Relaxed surfaces of GaCrO3 (R3c)

Miller indices refer to the conventional cell with roughly a = 5.0 Å, c = 13.4 Å. A slab's termination, or an adsorbate's site, needn't be the most stable one. Unless it was free, the lattice is the bulk crystal's, which may come from another functional.

A (0001) slab (6 Cr, 6 Ga and 18 O atoms, net moment 18 μB), relaxed in r2SCAN with the first 12 atoms held:
30
Lattice="4.995 0 0 -2.4975 4.3258 0 0 0 27.2307" pbc="T T F"
Ga 0 0 11.11
Cr 0 2.884 11.63
O 1.515 0.001 12.562
O 4.236 1.311 12.562
O 1.741 3.013 12.562
Ga 2.497 1.442 13.355
Cr 0 0 13.876
O 3.254 0.129 14.808
O 0.983 1.443 14.808
O 3.256 2.753 14.808
Ga 0 2.884 15.6
Cr 2.497 1.442 16.121
Cr 0 0 7.576
O 1.748 0.059 8.034
O 4.069 1.484 8.034
O 1.675 2.782 8.034
Ga 0 2.884 8.945
Cr 2.497 1.442 9.256
O 0.78 1.558 10.281
O -1.538 2.871 10.281
O 0.758 4.222 10.281
O -0.769 1.538 17.045
O 1.55 2.891 17.045
O -0.781 4.223 17.045
Ga 0 0 18.081
Cr 0 2.884 18.306
O 0.723 1.396 19.277
O -1.651 3.002 19.277
O 0.927 4.254 19.277
Ga 2.497 1.442 19.358

A (11-20) slab (10 Cr, 10 Ga and 30 O atoms, net moment 30 μB), relaxed in r2SCAN:
50
Lattice="5.3368 0 0 0.6616 7.2796 0 0 0 26.2356" pbc="T T F"
O 1.202 0.845 7.182
O 4.854 3.329 7.435
O 3.54 5.531 7.435
Cr 5.124 1.542 8.115
Ga 3.126 7.229 8.106
Ga 3.121 3.679 8.205
Cr 5.257 5.107 8.17
O 3.173 1.862 8.821
O 5.261 6.969 8.813
O 1.586 4.406 9.072
O 4.266 4.453 9.714
O 0.493 1.883 9.882
O 2.564 6.952 9.904
Cr 2.332 1.482 10.594
Cr 2.657 5.142 10.64
Ga 5.963 7.261 10.573
Ga 0.371 3.627 10.655
O 2.273 3.316 11.371
O 0.848 5.52 11.378
O 3.89 0.772 11.59
O 1.226 0.789 12.136
O 4.933 3.313 12.371
O 3.51 5.522 12.372
Cr 5 1.484 13.106
Ga 2.994 3.639 13.127
Cr 5.331 5.124 13.129
Ga 3.325 7.278 13.109
O 3.179 1.883 13.863
O 5.264 6.953 13.864
O 1.557 4.429 14.1
O 4.221 4.412 14.646
O 0.517 1.88 14.857
O 2.604 6.955 14.865
Cr 2.326 1.502 15.596
Cr 2.663 5.122 15.642
Ga 0.701 7.267 15.581
Ga 5.633 3.621 15.663
O 2.233 3.312 16.332
O 0.824 5.523 16.353
O 3.935 0.813 16.522
O 1.255 0.766 17.164
O 4.931 3.33 17.423
O 3.504 5.502 17.415
Ga 2.79 0.04 18.031
Cr 4.926 1.467 18.066
Ga 2.795 3.589 18.129
Cr 5.455 5.182 18.12
O 3.209 1.891 18.8
O 5.185 6.969 18.8
O 1.532 4.485 19.053

A (01-12) slab (6 Cr, 6 Ga and 18 O atoms, net moment 18 μB), relaxed in r2SCAN with the first 10 atoms held:
30
Lattice="4.995 0 0 0 5.3368 0 0 0 23.7671" pbc="T T F"
O 0.759 2.26 10.78
O 1.739 4.928 10.78
Ga 0 0.329 11.098
Ga 2.497 2.997 11.098
O 3.48 1.552 11.882
O 4.012 4.22 11.882
Cr 0 2.656 12.593
Cr 2.497 5.325 12.593
O 0.756 0.842 12.987
O 1.741 3.51 12.987
O 4.261 1.806 7.13
O 3.232 4.474 7.13
Ga 4.823 0.016 7.557
Ga 2.669 2.685 7.557
O 1.535 1.24 8.134
O 0.962 3.908 8.134
Cr 0.035 2.321 8.924
Cr 2.463 4.989 8.924
O 4.223 0.512 9.361
O 3.269 3.181 9.361
O 4.225 2.623 14.36
O 3.267 5.292 14.36
Ga 0.038 0.644 14.794
Ga 2.46 3.312 14.794
O 1.508 1.859 15.544
O 0.989 4.527 15.544
Cr 2.611 0.296 16.134
Cr 4.882 2.964 16.134
O 4.208 1.21 16.527
O 3.284 3.879 16.527

A (11-23) slab (10 Cr, 10 Ga and 30 O atoms, net moment 30 μB), relaxed in r2SCAN with the first 18 atoms held:
50
Lattice="5.3368 0 0 2.3376 8.3298 0 0 0 24.94" pbc="T T F"
O 3.18 5.234 10.439
Cr 4.994 6.087 10.414
O 3.89 7.76 10.436
O 2.26 2.36 10.634
Ga 5.666 2.903 11.252
Cr 5.325 0.003 11.505
O 3.51 0.511 12.191
Ga 2.997 5.149 12.343
O 4.22 3.445 12.387
O 4.928 5.971 12.389
O 0.842 1.397 12.621
Cr 2.656 2.25 12.597
O 1.552 3.923 12.619
O 2.26 6.852 12.817
Ga 5.666 7.396 13.435
Cr 5.325 4.496 13.688
O 3.51 5.004 14.373
Ga 0.66 1.312 14.526
Cr 4.551 7.86 7.553
O 2.803 8.179 7.842
O 1.127 2.785 7.99
O 1.857 5.282 8.009
O 3.978 3.312 8.189
Ga 5.455 4.454 8.157
O 3.222 0.733 8.329
Cr 4.996 1.659 8.291
O 4.577 6.192 8.358
Ga 2.555 6.641 9.079
Cr 2.376 3.772 9.208
O 5.883 4.366 10.062
O 4.914 1.491 10.193
O 6.537 7.279 10.22
Ga 2.989 0.669 10.255
O 2.579 2.171 14.573
O 4.212 7.941 14.596
O 6.171 5.91 14.748
Cr 2.64 6.731 14.737
O 4.563 0.109 14.764
O 5.326 3.012 14.94
Cr 3.081 0.78 15.863
Ga 3.228 3.723 15.892
O 1.216 1.185 16.662
Ga 6.038 5.765 16.67
O 2.478 6.586 16.685
Cr 5.577 2.955 16.83
O 3.846 2.131 16.898
O 1.729 4.134 16.874
O 4.607 4.599 16.981
O 5.367 7.494 17.235
Ga 3.602 7.791 17.237
